Relaxed point defects in In2Ga8As9P (P1)

Each is one defect in a periodic cell, named by the atoms that it adds and removes. Nearby atoms may have rearranged, and its site needn't be the most stable one. Unless it was free, the lattice is the bulk crystal's, which may come from another functional.

One interstitial H atom (As27Ga24HIn6P3, charge +1), loosely relaxed in r2SCAN+rVV10:
61
Lattice="6.9639 -6.6323 -0.0011 -3.4866 0 10.0643 -6.9629 -13.2636 0.0016" pbc="T T T"
Ga 4.647 -9.968 0.026
Ga -2.328 -9.938 0.037
As -2.372 -14.143 0.114
As -2.361 -7.506 0.125
As 4.592 -7.526 0.115
As -1.278 -17.467 1.987
As -5.847 -13.963 1.984
As 1.131 -13.939 1.98
Ga -1.203 -13.239 2.044
In 1.171 -9.965 2.012
In -5.787 -9.908 2.032
As 1.124 -7.35 1.974
In 1.113 -3.323 1.979
As -1.299 -10.805 2.066
Ga 5.734 -6.662 2.071
Ga -1.212 -6.648 2.091
As -1.323 -4.202 2.075
Ga -2.631 -16.405 3.666
As -2.373 -14.04 4.038
Ga -4.682 -13.237 3.997
Ga 2.317 -6.701 3.989
Ga -4.633 -6.641 4.004
Ga -2.302 -9.969 4.135
As -2.348 -7.5 4.075
As 4.623 -7.486 4.078
Ga -2.309 -3.333 4.142
As -4.598 -10.806 4.183
As 2.374 -10.826 4.175
As 2.294 -4.241 4.161
H -1.355 -17.097 5.001
As -5.855 -14.155 5.918
As -5.875 -7.511 5.915
As 1.07 -7.52 5.908
Ga -8.109 -13.294 6.046
Ga -1.148 -13.215 6.026
P -1.135 -10.822 6.015
Ga -1.165 -6.562 6.004
P -1.139 -4.172 6.023
Ga 1.083 -9.979 6.068
Ga 1.069 -3.326 6.074
Ga -5.747 -9.946 6.152
P -0.953 -17.545 6.276
Ga -2.263 -3.353 7.946
As -4.616 -17.307 8.029
Ga -2.297 -16.564 7.991
As -2.191 -14.132 8.018
Ga -2.203 -9.958 7.951
As -2.177 -7.505 8.008
In 2.317 -6.665 8.034
In -4.637 -6.635 8.048
As -2.194 -0.904 8.039
In -4.643 -13.255 8.051
As -4.54 -10.645 8.127
As -4.614 -4.02 8.062
As -8.082 -10.824 9.937
As -1.096 -10.83 9.927
As -1.117 -4.207 9.92
Ga -5.821 -16.582 10.026
Ga -8.12 -13.269 10.05
Ga -1.137 -13.266 10.041
Ga -1.151 -6.65 10.042

One interstitial H atom (As27Ga24HIn6P3, charge -1), loosely relaxed in r2SCAN+rVV10:
61
Lattice="6.9639 -6.6323 -0.0011 -3.4866 0 10.0643 -6.9629 -13.2636 0.0016" pbc="T T T"
Ga -2.304 -16.604 0.022
Ga 4.636 -9.952 0.015
As -2.389 -14.169 0.107
As -2.379 -7.518 0.133
As 4.583 -7.505 0.118
As -5.836 -13.958 1.997
As 1.106 -13.992 1.976
As -1.323 -10.897 1.958
In 1.106 -9.958 2.033
As 1.103 -7.337 1.962
In 1.177 -3.311 2.016
As -1.271 -17.456 2.07
Ga -1.234 -13.325 2.065
In -5.741 -9.987 2.096
Ga -1.233 -6.611 2.096
Ga 5.743 -6.643 2.079
As -1.292 -4.163 2.058
Ga -4.649 -13.177 4.006
H -0.185 -9.111 3.978
Ga 2.285 -6.682 4
Ga -4.714 -6.62 4.006
Ga -2.316 -16.611 4.126
As -2.378 -14.141 4.067
Ga -1.671 -9.741 4.09
As 4.594 -7.498 4.068
As -2.421 -7.411 4.067
Ga -2.315 -3.339 4.131
As -4.369 -10.752 4.173
As 2.359 -10.818 4.175
As 2.365 -4.221 4.166
As -5.89 -14.123 5.892
As -5.91 -7.53 5.917
As 1.054 -7.517 5.931
P -1.126 -17.437 6.005
Ga -8.138 -13.193 6.002
Ga -1.183 -13.228 6.007
Ga -5.839 -10.005 5.972
Ga -1.187 -6.543 5.99
P -1.137 -4.151 6.024
Ga 1.08 -3.318 6.049
P -1.111 -10.853 6.094
Ga 1.083 -9.977 6.094
Ga -2.259 -16.599 7.927
Ga -2.245 -3.317 7.947
As -4.617 -17.272 8.038
As -2.207 -14.148 8.019
In -4.663 -13.265 8.041
As -4.63 -10.645 8.032
Ga -2.268 -9.976 7.957
As -2.197 -7.509 8.002
In -4.663 -6.645 8.045
In 2.299 -6.628 8.032
As -2.201 -0.864 8.008
As -4.585 -4.021 8.077
As -8.116 -10.827 9.917
As -1.114 -10.823 9.938
As -1.105 -4.188 9.918
Ga -8.132 -13.27 10.043
Ga -1.161 -13.27 10.045
Ga -5.849 -9.968 10.04
Ga -1.172 -6.635 10.036

One interstitial H atom (As54Ga48HIn12P6, atomic moments summing to 0.5 μB), relaxed in r2SCAN+rVV10:
121
Lattice="10.4406 -0.0008 10.0618 10.4501 -0.0003 -10.0656 -6.9642 13.2643 0.001" pbc="T T T"
As 9.162 2.441 -8.088
In 4.646 9.963 -8.068
As 4.624 12.576 -8.069
Ga 9.248 0.001 -7.98
Ga 7.969 3.44 -6.238
As 8.076 5.858 -6.064
Ga 5.788 6.663 -6.09
Ga 5.824 13.239 -6.051
As 1.169 12.441 -5.963
As 8.117 12.392 -5.991
As 5.79 2.442 -5.931
As 12.818 2.423 -5.891
As 5.837 9.093 -5.907
Ga 8.139 9.919 -5.945
Ga 1.187 9.96 -5.936
H 8.905 2.84 -4.916
As 11.527 5.726 -4.156
As 4.584 5.775 -4.163
Ga 16.261 0.064 -4.062
Ga 2.336 6.705 -4.059
Ga 9.276 6.665 -4.085
P 9.303 9.065 -4.059
As 4.619 12.342 -4.134
Ga 4.571 3.325 -4.016
P 2.344 9.096 -4.046
Ga 4.578 9.906 -3.988
Ga 11.521 9.922 -4.009
Ga 2.38 13.229 -3.978
Ga 11.652 3.278 -3.928
P 9.574 2.258 -3.608
Ga 1.229 3.308 -2.144
Ga 15.209 3.307 -2.111
As 8.267 5.74 -2.06
As 15.237 5.763 -2.058
Ga 1.218 9.907 -2.123
Ga 8.191 9.924 -2.147
As 8.279 12.38 -2.053
As 5.827 2.611 -2.025
Ga 8.181 3.293 -2.04
As 1.308 5.762 -2.049
In -1.161 6.624 -2.029
In 5.808 6.613 -2.016
In 12.764 6.621 -2.032
As -1.144 9.245 -2.016
As 5.837 9.232 -1.999
As 12.79 9.245 -2.014
As 1.293 12.346 -2.003
In -1.154 13.254 -2.027
In 5.818 13.261 -2.011
As 12.877 2.612 -1.943
As -4.598 9.079 -0.153
As 9.329 9.063 -0.162
As 9.317 2.439 -0.076
As 16.334 2.432 -0.145
As 2.357 2.451 -0.148
As 2.369 9.054 -0.148
Ga 2.338 0.008 -0.015
Ga 4.639 3.294 0.01
Ga 11.586 3.312 0.025
Ga 18.595 3.307 -0.041
Ga 2.343 6.614 -0.013
Ga 9.297 6.62 -0.032
Ga 16.269 6.633 -0.03
Ga 4.636 9.938 0.016
Ga 11.599 9.937 0.015
Ga -2.329 9.96 0.006
Ga 2.339 13.261 -0.004
Ga 9.316 13.252 -0.03
As -2.361 5.75 0.115
As 4.606 5.736 0.132
As 11.564 5.755 0.127
As -2.362 12.4 0.129
As 4.602 12.382 0.13
As 11.576 12.378 0.134
In 1.166 3.324 2.024
In 15.059 3.308 1.968
As 1.131 5.937 1.995
As 8.101 5.937 1.99
As 15.054 5.928 1.969
Ga -1.201 6.671 2.037
As -1.295 9.107 2.042
In 1.179 9.946 2.006
In 8.134 9.941 1.999
As 1.141 12.56 2.002
As 8.111 12.563 1.984
As 5.665 2.44 2.063
As 12.602 2.433 2.058
In 8.13 3.319 2.057
Ga 5.758 6.624 2.082
Ga 12.721 6.631 2.077
As 5.662 9.072 2.062
As 12.623 9.08 2.063
Ga -1.199 13.258 2.086
Ga 5.763 13.252 2.079
Ga 2.327 6.616 4.011
Ga 9.302 6.631 4.001
Ga 2.335 13.25 4.012
Ga 9.304 13.26 3.994
Ga 4.653 3.288 4.128
Ga 11.626 3.299 4.13
As 4.621 5.761 4.074
As 11.594 5.772 4.075
Ga 4.657 9.929 4.128
As 4.631 12.402 4.077
As 9.344 2.429 4.183
As 2.368 9.066 4.171
As 9.342 9.082 4.161
As 8.053 5.753 5.9
As 1.087 12.381 5.917
As 8.058 12.392 5.903
Ga 12.78 0.072 6.004
P 5.825 2.455 6.017
P 12.799 2.464 6.015
Ga 8.044 3.298 6.043
Ga 5.811 6.7 5.996
P 5.826 9.09 6.013
Ga 8.048 9.936 6.049
Ga 4.701 9.936 7.924
As 9.316 2.613 8.012
As 4.791 12.393 8.017
In 2.325 13.255 8.043
